Relaxed structures: Pb(111) on VN(110) (rock salt structure)

The metal film is strained to fit the substrate, and the learned potential PET-MAD placed it. DFT then relaxed the substrate's upper half and the film's two nearest planes, with the rest of the film rigid.

The interface (36 N, 28 Pb and 36 V atoms), relaxed in r2SCAN+rVV10:
100
Lattice="-5.788 0 0 -2.894 -12.2782 0 0 0 29.6496" pbc="T T F"
N -7.23 -8.184 5.5
N -4.336 -8.184 5.5
N -4.336 -4.091 5.5
N -1.442 -4.091 5.5
N -4.336 0.001 5.5
N -1.442 0.001 5.5
V -7.231 -10.231 5.753
V -4.337 -10.231 5.753
V -7.231 -6.138 5.753
V -4.337 -6.138 5.753
V -4.337 -2.046 5.753
V -1.443 -2.046 5.753
V -5.78 -8.189 6.801
V -2.886 -8.189 6.801
V -5.78 -4.096 6.801
V -2.886 -4.096 6.801
V -5.78 -0.003 6.801
V -2.886 -0.003 6.801
N -5.785 -10.235 6.971
N -2.891 -10.235 6.971
N -5.785 -6.142 6.971
N -2.891 -6.142 6.971
N -5.785 -2.05 6.971
N -2.891 -2.05 6.971
V -7.235 -10.232 8.432
V -4.341 -10.232 8.432
N -7.235 -8.185 8.432
N -4.341 -8.185 8.432
V -4.341 -6.139 8.432
V -1.447 -6.139 8.432
N -4.341 -4.093 8.432
N -1.447 -4.093 8.432
V -4.341 -2.046 8.432
V -1.447 -2.046 8.432
N -4.341 0 8.432
N -1.447 0 8.432
V -8.635 -12.172 9.841
V -5.826 -12.174 9.838
V -5.768 -8.112 9.826
V -2.897 -8.132 9.843
V -5.778 -3.961 9.823
V -2.899 -3.957 9.822
N -5.767 -10.168 9.882
N -2.925 -10.171 9.879
N -5.792 -6.079 9.873
N -2.902 -6.086 9.868
N -5.81 -1.967 9.881
N -2.877 -1.968 9.882
N -4.345 -12.217 11.301
V -7.259 -10.279 11.315
N -4.348 -8.203 11.323
N -7.238 -8.15 11.308
N -4.348 -4.104 11.296
N -1.453 -4.007 11.298
N -4.344 -0.018 11.332
V -4.356 -6.162 11.425
V -1.461 -6.075 11.372
V -4.356 -2.073 11.406
V -1.456 -1.887 11.519
V -4.359 -10.274 11.578
V -5.797 -12.251 12.614
V -2.901 -12.223 12.616
V -5.808 -7.996 12.595
V -2.895 -8.006 12.597
V -5.804 -4.148 12.587
V -2.9 -4.146 12.588
N -5.848 -10.167 12.712
N -2.858 -10.155 12.72
N -5.778 -2.04 12.71
N -2.919 -2.048 12.713
N -5.814 -6.073 12.765
N -2.893 -6.075 12.759
Pb -7.255 -10.128 14.855
Pb -4.375 -1.239 15.029
Pb -7.258 -6.74 15.107
Pb -1.47 -3.288 15.127
Pb -4.367 -12.021 15.198
Pb -4.366 -8.268 15.162
Pb -4.367 -4.692 15.165
Pb -4.38 -10.09 17.861
Pb -4.371 -6.6 17.949
Pb -4.379 -3.101 18.031
Pb -1.495 -1.31 18.028
Pb -7.285 -11.88 18.055
Pb -7.281 -8.346 18.136
Pb -1.489 -4.796 18.088
Pb -3.574 -11.816 20.995
Pb -6.468 -10.062 20.995
Pb -3.574 -8.308 20.995
Pb -6.468 -6.554 20.995
Pb -3.574 -4.8 20.995
Pb -6.468 -3.046 20.995
Pb -3.574 -1.292 20.995
Pb -5.503 -11.816 23.855
Pb -2.609 -10.062 23.855
Pb -5.503 -8.308 23.855
Pb -2.609 -6.554 23.855
Pb -5.503 -4.8 23.855
Pb -2.609 -3.046 23.855
Pb -5.503 -1.292 23.855

The substrate's slab alone (36 N and 36 V atoms), relaxed in r2SCAN+rVV10:
72
Lattice="-5.788 0 0 -2.894 -12.2782 0 0 0 29.6496" pbc="T T F"
N -7.23 -8.184 5.5
N -4.336 -8.184 5.5
N -4.336 -4.091 5.5
N -1.442 -4.091 5.5
N -4.336 0.001 5.5
N -1.442 0.001 5.5
V -7.231 -10.231 5.753
V -4.337 -10.231 5.753
V -7.231 -6.138 5.753
V -4.337 -6.138 5.753
V -4.337 -2.046 5.753
V -1.443 -2.046 5.753
V -5.78 -8.189 6.801
V -2.886 -8.189 6.801
V -5.78 -4.096 6.801
V -2.886 -4.096 6.801
V -5.78 -0.003 6.801
V -2.886 -0.003 6.801
N -5.785 -10.235 6.971
N -2.891 -10.235 6.971
N -5.785 -6.142 6.971
N -2.891 -6.142 6.971
N -5.785 -2.05 6.971
N -2.891 -2.05 6.971
V -7.235 -10.232 8.432
V -4.341 -10.232 8.432
N -7.235 -8.185 8.432
N -4.341 -8.185 8.432
V -4.341 -6.139 8.432
V -1.447 -6.139 8.432
N -4.341 -4.093 8.432
N -1.447 -4.093 8.432
V -4.341 -2.046 8.432
V -1.447 -2.046 8.432
N -4.341 0 8.432
N -1.447 0 8.432
V -5.785 -12.155 9.813
V -2.893 -12.154 9.817
V -5.788 -8.3 9.815
V -2.892 -8.307 9.82
V -5.786 -4.052 9.78
V -2.893 -4.067 9.772
N -5.789 -10.231 9.942
N -2.893 -10.231 9.941
N -2.896 -6.156 9.87
N -5.789 -6.149 9.87
N -5.788 -2.007 9.881
N -2.895 -2.012 9.878
N -7.234 -12.237 11.337
N -4.342 -12.238 11.336
N -7.235 -8.214 11.331
N -4.343 -8.216 11.33
N -4.34 -4.087 11.27
N -1.45 -4.086 11.27
V -4.339 -6.158 11.43
V -1.451 -6.155 11.43
V -4.347 -2.013 11.44
V -1.452 -2.016 11.438
V -7.239 -10.226 11.713
V -4.345 -10.227 11.711
V -5.789 -4.084 12.503
V -2.897 -4.084 12.507
V -2.894 -7.958 12.553
V -5.79 -7.949 12.555
V -5.792 -0.208 12.56
V -2.893 -0.22 12.562
N -5.789 -10.225 12.824
N -2.895 -10.222 12.827
N -5.789 -6.028 12.821
N -2.895 -6.03 12.821
N -5.791 -2.137 12.827
N -2.896 -2.139 12.831

The strained film alone (28 Pb atoms), relaxed in r2SCAN+rVV10:
28
Lattice="-5.788 0 0 -2.894 -12.2782 0 0 0 29.6496" pbc="T T F"
Pb -5.201 -11.844 15.186
Pb -8.109 -10.098 15.18
Pb -5.213 -8.364 15.17
Pb -2.328 -6.582 15.203
Pb -5.221 -4.836 15.158
Pb -2.328 -3.074 15.197
Pb -5.204 -1.334 15.187
Pb -7.272 -11.836 17.942
Pb -7.258 -8.337 17.93
Pb -4.366 -6.56 17.934
Pb -1.482 -4.832 17.946
Pb -4.384 -3.063 17.945
Pb -1.484 -1.324 17.945
Pb -4.364 -10.08 17.955
Pb -3.574 -11.816 20.995
Pb -6.468 -10.062 20.995
Pb -3.574 -8.308 20.995
Pb -6.468 -6.554 20.995
Pb -3.574 -4.8 20.995
Pb -6.468 -3.046 20.995
Pb -3.574 -1.292 20.995
Pb -5.503 -11.816 23.855
Pb -2.609 -10.062 23.855
Pb -5.503 -8.308 23.855
Pb -2.609 -6.554 23.855
Pb -5.503 -4.8 23.855
Pb -2.609 -3.046 23.855
Pb -5.503 -1.292 23.855

The substrate's slab alone (36 N and 36 V atoms), relaxed in r2SCAN+rVV10:
72
Lattice="-5.788 0 0 -2.894 -12.2782 0 0 0 29.6496" pbc="T T F"
N -7.23 -8.184 5.5
N -4.336 -8.184 5.5
N -4.336 -4.091 5.5
N -1.442 -4.091 5.5
N -4.336 0.001 5.5
N -1.442 0.001 5.5
V -7.231 -10.231 5.753
V -4.337 -10.231 5.753
V -7.231 -6.138 5.753
V -4.337 -6.138 5.753
V -4.337 -2.046 5.753
V -1.443 -2.046 5.753
V -5.78 -8.189 6.801
V -2.886 -8.189 6.801
V -5.78 -4.096 6.801
V -2.886 -4.096 6.801
V -5.78 -0.003 6.801
V -2.886 -0.003 6.801
N -5.785 -10.235 6.971
N -2.891 -10.235 6.971
N -5.785 -6.142 6.971
N -2.891 -6.142 6.971
N -5.785 -2.05 6.971
N -2.891 -2.05 6.971
V -7.235 -10.232 8.432
V -4.341 -10.232 8.432
N -7.235 -8.185 8.432
N -4.341 -8.185 8.432
V -4.341 -6.139 8.432
V -1.447 -6.139 8.432
N -4.341 -4.093 8.432
N -1.447 -4.093 8.432
V -4.341 -2.046 8.432
V -1.447 -2.046 8.432
N -4.341 0 8.432
N -1.447 0 8.432
V -5.787 -8.194 9.807
V -2.893 -8.194 9.807
V -5.787 -4.101 9.807
V -2.893 -4.101 9.807
V -5.787 -0.008 9.807
V -2.893 -0.008 9.807
N -5.789 -10.238 9.901
N -2.895 -10.238 9.901
N -5.789 -6.145 9.901
N -2.895 -6.145 9.901
N -5.789 -2.052 9.901
N -2.895 -2.052 9.901
N -7.237 -8.19 11.314
N -4.343 -8.19 11.314
N -4.343 -4.097 11.314
N -1.449 -4.097 11.314
N -4.343 -0.004 11.314
N -1.449 -0.004 11.314
V -7.24 -10.236 11.511
V -4.346 -10.236 11.511
V -4.346 -6.143 11.511
V -1.452 -6.143 11.511
V -4.346 -2.05 11.511
V -1.452 -2.05 11.511
V -5.791 -8.189 12.538
V -2.897 -8.189 12.538
V -5.791 -4.097 12.538
V -2.897 -4.097 12.538
V -2.897 -0.004 12.538
V -0.003 -0.004 12.538
N -5.791 -10.235 12.808
N -2.897 -10.235 12.808
N -5.791 -6.142 12.808
N -2.897 -6.142 12.808
N -5.791 -2.05 12.808
N -2.897 -2.05 12.808

The strained film alone (28 Pb atoms), relaxed in r2SCAN+rVV10:
28
Lattice="-5.788 0 0 -2.894 -12.2782 0 0 0 29.6496" pbc="T T F"
Pb -5.483 -11.94 14.987
Pb -2.589 -10.186 14.987
Pb -5.483 -8.432 14.987
Pb -2.589 -6.678 14.987
Pb -5.483 -4.924 14.987
Pb -2.589 -3.17 14.987
Pb -5.483 -1.416 14.987
Pb -7.46 -11.904 17.753
Pb -4.566 -10.15 17.753
Pb -7.46 -8.396 17.753
Pb -4.566 -6.642 17.753
Pb -1.672 -4.888 17.753
Pb -4.566 -3.134 17.753
Pb -1.672 -1.379 17.753
Pb -3.669 -11.91 20.822
Pb -6.563 -10.156 20.822
Pb -3.669 -8.402 20.822
Pb -6.563 -6.648 20.822
Pb -3.669 -4.894 20.822
Pb -0.775 -3.14 20.822
Pb -3.669 -1.386 20.822
Pb -5.598 -11.91 23.682
Pb -2.704 -10.156 23.682
Pb -5.598 -8.402 23.682
Pb -2.704 -6.648 23.682
Pb -5.598 -4.894 23.682
Pb -2.704 -3.14 23.682
Pb -5.598 -1.386 23.682
